Relaxed crystal structures

NaCoS2 (R-3m), relaxed in r2SCAN:
{"group": "R-3m", "cell": {"a": 3.432, "c": 18.941}, "sites": [["Na", "3a", 0, 0, 0], ["Co", "3b", 0, 0, 0.5], ["S", "6c", 0, 0, 0.2277]]}

NaCoS2 (P-3m1), relaxed in r2SCAN:
{"group": "P-3m1", "cell": {"a": 3.425, "c": 6.353}, "sites": [["Co", "1a", 0, 0, 0], ["Na", "1b", 0, 0, 0.5], ["S", "2d", "1/3", "2/3", 0.1822]]}

NaAlS2 (P-3m1), relaxed in r2SCAN:
{"group": "P-3m1", "cell": {"a": 3.543, "c": 6.605}, "sites": [["Al", "1a", 0, 0, 0], ["Na", "1b", 0, 0, 0.5], ["S", "2d", "1/3", "2/3", 0.2009]]}
